Relaxed surfaces of Ti12Li8ClB32 (R-3m)

Miller indices refer to the conventional cell with roughly a = 6.1 Å, c = 49.6 Å. A slab's termination, or an adsorbate's site, needn't be the most stable one. Unless it was free, the lattice is the bulk crystal's, which may come from another functional.

A (1 0 -1 10) slab (96 B, 3 Cl, 24 Li and 36 Ti atoms), relaxed in r2SCAN with the first 64 atoms held:
159
Lattice="6.0561 0 0 0 24.0431 0 0 0 26.6027" pbc="T T F"
Li 3.028 8.073 11.141
Li 1.569 13.988 11.195
Li 4.487 13.988 11.195
B 1.513 16.288 11.351
B 4.543 16.288 11.351
B 1.514 1.74 11.482
B 4.542 1.74 11.482
Ti 1.516 4.111 11.516
Ti 4.54 4.111 11.516
B 1.513 6.469 11.565
B 4.543 6.469 11.565
B 0 21.668 12.02
B 3.028 21.668 12.02
Ti 0 0 12.052
Ti 3.028 0 12.052
B 0 2.376 12.083
B 3.028 2.375 12.083
Cl 3.028 12.022 12.052
B 1.513 17.574 12.538
B 4.543 17.574 12.538
Ti 1.516 19.932 12.588
Ti 4.54 19.932 12.588
B 1.514 22.303 12.622
B 4.542 22.303 12.622
B 1.513 7.755 12.752
B 4.543 7.755 12.752
Li 1.569 10.055 12.908
Li 4.487 10.055 12.908
Li 3.028 15.97 12.963
Li 0 15.965 13.061
B 0 18.231 13.115
B 3.028 18.197 13.153
B 0 3.646 13.283
B 3.028 3.647 13.282
Ti 0 6.02 13.319
Ti 3.028 6.019 13.317
B 0 8.395 13.347
B 3.028 8.377 13.367
B 1.514 23.575 13.821
B 4.542 23.575 13.821
Ti 1.514 1.907 13.852
Ti 4.542 1.907 13.852
B 1.514 4.282 13.883
B 4.543 4.282 13.883
B 0 19.479 14.337
B 0 0.166 14.422
B 3.028 0.168 14.421
B 3.028 19.462 14.357
Ti 0 21.838 14.387
Ti 3.028 21.836 14.385
B 3.028 9.626 14.589
B 0 9.66 14.551
Li 3.028 11.892 14.643
Li 0 11.887 14.741
Li 1.459 17.802 14.796
Li 4.597 17.802 14.796
B 1.515 20.102 14.952
B 4.541 20.102 14.952
B 1.514 5.554 15.082
B 4.542 5.554 15.082
Ti 1.512 7.924 15.116
Ti 4.544 7.924 15.116
B 1.515 10.283 15.166
B 4.541 10.283 15.166
B 0 1.861 7.517
B 3.028 1.861 7.517
Li 0 4.137 7.492
Li 3.028 4.137 7.492
Ti 1.514 0.294 7.937
Ti 4.542 0.294 7.937
B 1.514 2.559 7.954
B 4.542 2.559 7.954
B 1.514 21.887 7.985
B 4.542 21.887 7.985
B 0 22.559 8.389
B 3.028 22.559 8.386
B 0 17.812 8.516
B 3.028 17.814 8.519
Ti 0 20.277 8.485
Ti 3.028 20.277 8.484
Li 0 12.337 8.699
B 1.513 18.488 8.911
B 4.543 18.488 8.911
B 1.526 13.878 9.034
B 4.53 13.878 9.034
Ti 1.52 16.207 9.01
Ti 4.536 16.207 9.01
B 1.514 3.914 9.122
B 4.542 3.914 9.122
Li 1.514 6.156 9.334
Li 4.542 6.156 9.334
B 0 14.417 9.327
B 3.028 14.455 9.331
Li 3.028 12.243 9.382
B 0 4.557 9.733
B 3.028 4.558 9.733
B 0 23.86 9.666
B 3.028 23.861 9.666
Ti 0 2.198 9.751
Ti 3.028 2.198 9.751
B 1.514 19.783 10.185
B 4.542 19.783 10.185
B 1.514 0.456 10.273
B 4.542 0.456 10.273
Ti 1.514 22.141 10.29
Ti 4.542 22.141 10.29
B 0 15.699 10.689
B 3.028 15.738 10.688
Ti 0 18.067 10.81
Ti 3.028 18.076 10.816
B 0 20.406 10.803
B 3.028 20.404 10.804
B 0 5.828 10.957
B 3.028 5.827 10.959
Li 0 8.083 11.11
B 0 1.452 15.63
B 3.028 1.452 15.628
Ti 0 3.814 15.614
Ti 3.028 3.815 15.614
Cl 0 15.555 15.642
B 0 6.183 15.714
B 3.028 6.184 15.714
B 1.514 21.401 16.149
B 4.543 21.401 16.149
Ti 1.513 23.749 16.149
Ti 4.543 23.749 16.149
B 1.514 2.092 16.238
B 4.542 2.092 16.238
B 1.515 11.581 16.519
B 4.541 11.581 16.519
Li 0 19.795 16.612
Li 1.43 13.81 16.698
Li 4.626 13.81 16.698
B 3.028 22.075 16.714
B 0 12.046 16.829
B 3.028 12.172 16.782
Li 3.028 19.8 16.761
B 0 22.019 16.791
Ti 0 9.748 16.896
Ti 3.028 9.783 16.892
B 0 7.482 16.994
B 3.028 7.484 16.992
Ti 1.515 5.681 17.42
Ti 4.541 5.681 17.42
B 1.517 8.161 17.394
B 4.539 8.161 17.394
B 1.513 3.396 17.506
B 4.543 3.396 17.506
B 0 4.071 17.911
B 3.028 4.072 17.91
B 3.028 23.392 17.909
Ti 0 1.595 17.976
Ti 3.028 1.598 17.969
B 0 23.363 17.955
B 1.516 0.023 18.379
B 4.541 0.023 18.379
Li 1.622 21.627 18.496
Li 4.434 21.627 18.496
Cl 3.028 19.741 19.1

A (10-14) slab (96 B, 3 Cl, 24 Li and 36 Ti atoms), relaxed in r2SCAN with the first 94 atoms held:
159
Lattice="6.0561 0 0 0 17.9259 0 0 0 31.3371" pbc="T T F"
B 1.515 17.907 11.912
B 4.541 17.907 11.912
B 0 10.99 11.996
B 3.028 10.988 11.996
Li 3.028 1.666 12.08
Li 0 1.621 12.168
Li 3.028 6.075 12.179
Ti 1.514 12.811 12.173
Ti 4.542 12.811 12.173
Li 0 6.03 12.267
B 1.513 7.714 12.435
B 4.543 7.714 12.435
B 0 14.634 12.351
B 3.028 14.632 12.351
B 3.028 8.038 13.248
B 0 8.084 13.227
B 1.514 14.973 13.156
B 4.542 14.973 13.156
Ti 0 16.791 13.335
Ti 3.028 16.792 13.337
Ti 1.516 9.854 13.428
Ti 4.54 9.854 13.428
B 1.515 0.682 13.516
B 4.541 0.682 13.516
B 0 11.671 13.605
B 3.028 11.672 13.605
B 0 1.005 14.329
B 3.028 1.029 14.317
B 1.514 12.011 14.411
B 4.542 12.011 14.411
Li 1.459 2.726 14.582
Li 4.597 2.726 14.582
Cl 0 4.871 14.588
Li 1.459 7.016 14.594
Li 4.597 7.016 14.594
Ti 0 13.834 14.588
Ti 3.028 13.834 14.588
B 0 8.737 14.847
B 1.514 15.656 14.765
B 4.542 15.656 14.765
B 3.028 8.713 14.859
B 0 15.997 15.571
B 3.028 15.996 15.571
B 1.515 9.06 15.66
B 4.541 9.06 15.66
Ti 1.516 17.814 15.748
Ti 4.54 17.814 15.748
Ti 0 10.876 15.841
Ti 3.028 10.875 15.839
B 0 1.657 15.949
B 3.028 1.704 15.928
B 1.514 12.694 16.02
B 4.542 12.694 16.02
B 1.513 2.027 16.741
B 4.543 2.027 16.741
B 0 13.034 16.825
B 3.028 13.036 16.825
Li 0 3.712 16.909
Li 3.028 3.667 16.997
Li 0 8.121 17.008
Ti 1.514 14.857 17.003
Ti 4.542 14.857 17.003
Li 3.028 8.076 17.096
B 0 16.678 17.18
B 3.028 16.68 17.18
B 1.515 9.76 17.264
B 4.541 9.76 17.264
B 1.514 17.019 17.985
B 4.543 17.019 17.985
B 0 10.084 18.077
B 3.028 10.13 18.056
Ti 0 0.912 18.167
Ti 3.028 0.912 18.164
B 1.513 2.728 18.345
B 4.543 2.728 18.345
Ti 1.512 11.9 18.257
Ti 4.544 11.9 18.257
B 0 13.718 18.435
B 3.028 13.717 18.434
B 0 3.075 19.146
B 3.028 3.051 19.158
B 1.514 14.057 19.24
B 4.542 14.057 19.24
Li 1.569 4.772 19.411
Li 4.487 4.772 19.411
Cl 3.028 6.917 19.417
Li 1.569 9.062 19.423
Li 4.487 9.062 19.423
Ti 0 15.88 19.417
Ti 3.028 15.88 19.417
B 1.514 17.702 19.594
B 4.542 17.702 19.594
B 0 10.759 19.688
B 3.028 10.783 19.676
Li 0 5.107 6.317
Li 3.028 5.149 6.287
B 1.514 5.866 7.601
B 4.542 5.866 7.601
B 0 6.144 8.222
B 3.028 6.205 8.178
Ti 1.512 7.905 8.645
Ti 4.544 7.905 8.645
B 0 9.573 8.854
B 3.028 9.578 8.853
B 1.515 10.025 9.483
B 4.541 10.025 9.483
Li 1.59 4.985 9.636
Li 4.466 4.985 9.636
Li 1.604 0.679 9.798
Li 4.452 0.679 9.798
Ti 0 11.843 9.808
Ti 3.028 11.839 9.811
Cl 3.028 2.793 9.872
B 0 6.761 9.981
B 3.028 6.798 9.975
B 1.514 13.534 9.988
B 4.542 13.534 9.988
B 3.028 13.978 10.642
B 0 13.963 10.656
B 1.514 7.04 10.806
B 4.542 7.04 10.806
Ti 1.513 15.776 10.977
Ti 4.543 15.776 10.977
Ti 0 8.864 11.051
Ti 3.028 8.87 11.059
B 0 17.536 11.128
B 1.514 10.688 11.168
B 4.542 10.688 11.168
B 3.028 17.46 11.172
B 0 0.08 20.418
B 3.028 0.077 20.419
B 1.515 11.241 20.393
B 4.541 11.241 20.393
Ti 1.512 1.908 20.543
Ti 4.545 1.908 20.543
Ti 0 12.869 20.638
Ti 3.028 12.871 20.633
B 0 3.738 20.778
B 3.028 3.678 20.804
B 1.514 14.703 20.95
B 4.542 14.703 20.95
B 1.517 4.023 21.606
B 4.539 4.023 21.606
Li 3.028 5.808 21.64
B 0 15.158 21.598
B 3.028 15.158 21.598
Li 0 5.762 21.79
Ti 1.513 16.84 21.778
Ti 4.543 16.84 21.778
B 0 0.717 22.105
B 3.028 0.718 22.103
B 1.513 1.157 22.742
B 4.543 1.157 22.742
Ti 0 2.79 22.94
Ti 3.028 2.781 22.955
B 1.51 4.737 23.314
B 4.546 4.737 23.314
B 3.028 4.974 23.694
B 0 4.936 23.755

A (10-14) slab (96 B, 3 Cl, 24 Li and 36 Ti atoms), relaxed in r2SCAN with the first 94 atoms held:
159
Lattice="6.0561 0 0 0 17.9259 0 0 0 31.2493" pbc="T T F"
B 1.513 15.861 11.824
B 4.543 15.861 11.824
B 0 8.942 11.908
B 3.028 8.944 11.908
Li 0 17.545 11.992
Li 0 4.029 12.091
Ti 1.514 10.765 12.086
Ti 4.542 10.765 12.086
Li 3.028 17.501 12.08
Li 3.028 3.984 12.179
B 1.515 5.668 12.347
B 4.541 5.668 12.347
B 0 12.586 12.263
B 3.028 12.588 12.263
B 3.028 6.038 13.139
B 1.514 12.927 13.068
B 4.543 12.927 13.068
B 0 5.992 13.16
Ti 0 14.746 13.25
Ti 3.028 14.745 13.247
Ti 1.512 7.808 13.34
Ti 4.544 7.808 13.34
B 1.513 16.562 13.428
B 4.543 16.562 13.428
B 0 9.626 13.518
B 3.028 9.625 13.517
B 0 16.909 14.229
B 3.028 16.885 14.241
B 1.514 9.965 14.323
B 4.542 9.965 14.323
Li 1.569 0.68 14.494
Li 4.487 0.68 14.494
Cl 3.028 2.825 14.5
Li 1.569 4.97 14.506
Li 4.487 4.97 14.506
Ti 0 11.788 14.5
Ti 3.028 11.788 14.5
B 1.514 13.61 14.677
B 4.542 13.61 14.677
B 0 6.667 14.771
B 3.028 6.691 14.759
B 0 13.95 15.483
B 3.028 13.951 15.483
B 1.513 7.014 15.573
B 4.543 7.014 15.573
Ti 1.512 15.768 15.661
Ti 4.544 15.768 15.661
Ti 0 8.829 15.751
Ti 3.028 8.83 15.753
B 0 17.584 15.84
B 1.514 10.648 15.933
B 4.543 10.648 15.933
B 3.028 17.537 15.862
B 0 10.99 16.737
B 3.028 10.988 16.737
B 1.515 17.907 16.653
B 4.541 17.907 16.653
Li 3.028 1.666 16.821
Li 0 1.621 16.909
Li 3.028 6.075 16.921
Ti 1.514 12.811 16.915
Ti 4.542 12.811 16.915
Li 0 6.03 17.008
B 0 14.634 17.092
B 3.028 14.632 17.093
B 1.513 7.714 17.176
B 4.543 7.714 17.176
B 1.514 14.973 17.897
B 4.542 14.973 17.897
B 3.028 8.038 17.989
B 0 8.084 17.968
Ti 0 16.791 18.076
Ti 3.028 16.792 18.079
Ti 1.516 9.854 18.169
Ti 4.54 9.854 18.169
B 1.515 0.682 18.257
B 4.541 0.682 18.257
B 0 11.671 18.346
B 3.028 11.672 18.347
B 0 1.005 19.07
B 3.028 1.029 19.058
B 1.514 12.011 19.152
B 4.542 12.011 19.152
Li 1.459 2.726 19.323
Li 4.597 2.726 19.323
Cl 0 4.871 19.329
Li 1.459 7.016 19.335
Li 4.597 7.016 19.335
Ti 0 13.834 19.329
Ti 3.028 13.834 19.329
B 1.514 15.656 19.506
B 4.542 15.656 19.506
B 0 8.737 19.589
B 3.028 8.713 19.6
Li 0 1.897 7.417
B 1.52 3.728 7.797
B 4.536 3.728 7.797
B 0 4.012 8.159
B 3.028 3.972 8.219
Cl 0 17.694 8.233
Ti 1.519 5.894 8.571
Ti 4.537 5.894 8.571
B 0 7.545 8.751
B 3.028 7.55 8.754
B 1.513 7.991 9.39
B 4.543 7.991 9.39
Li 1.424 16.379 9.552
Li 4.632 16.379 9.552
Ti 0 9.798 9.724
Ti 3.028 9.798 9.724
Li 1.534 2.898 9.828
Li 4.523 2.898 9.828
B 0 4.689 9.908
B 3.028 4.686 9.914
B 1.514 11.487 9.902
B 4.542 11.487 9.902
B 0 11.933 10.556
B 3.028 11.924 10.564
B 1.515 5.004 10.728
B 4.541 5.004 10.728
Ti 1.513 13.723 10.895
Ti 4.543 13.723 10.895
Ti 0 6.81 10.958
Ti 3.028 6.813 10.953
B 1.514 8.637 11.08
B 4.542 8.637 11.08
B 0 15.406 11.092
B 3.028 15.445 11.055
B 1.513 9.175 20.33
B 4.543 9.175 20.33
B 0 15.959 20.332
B 3.028 15.962 20.331
Ti 3.028 10.839 20.548
Ti 0 10.878 20.504
Ti 1.517 17.788 20.456
Ti 4.539 17.788 20.456
B 0 1.631 20.712
B 3.028 1.691 20.686
B 1.514 12.664 20.858
B 4.542 12.664 20.858
B 1.511 1.979 21.513
B 4.545 1.979 21.513
Li 0 3.744 21.529
B 0 13.112 21.513
B 3.028 13.111 21.513
Li 3.028 3.713 21.679
Ti 1.516 14.799 21.689
Ti 4.54 14.799 21.689
Li 0 8.459 21.881
B 0 16.602 22.017
B 3.028 16.601 22.019
B 1.515 17.042 22.657
B 4.541 17.042 22.657
Ti 3.028 0.754 22.849
Ti 0 0.745 22.863
B 1.518 2.707 23.216
B 4.538 2.707 23.216
B 0 2.947 23.592
B 3.028 2.904 23.652
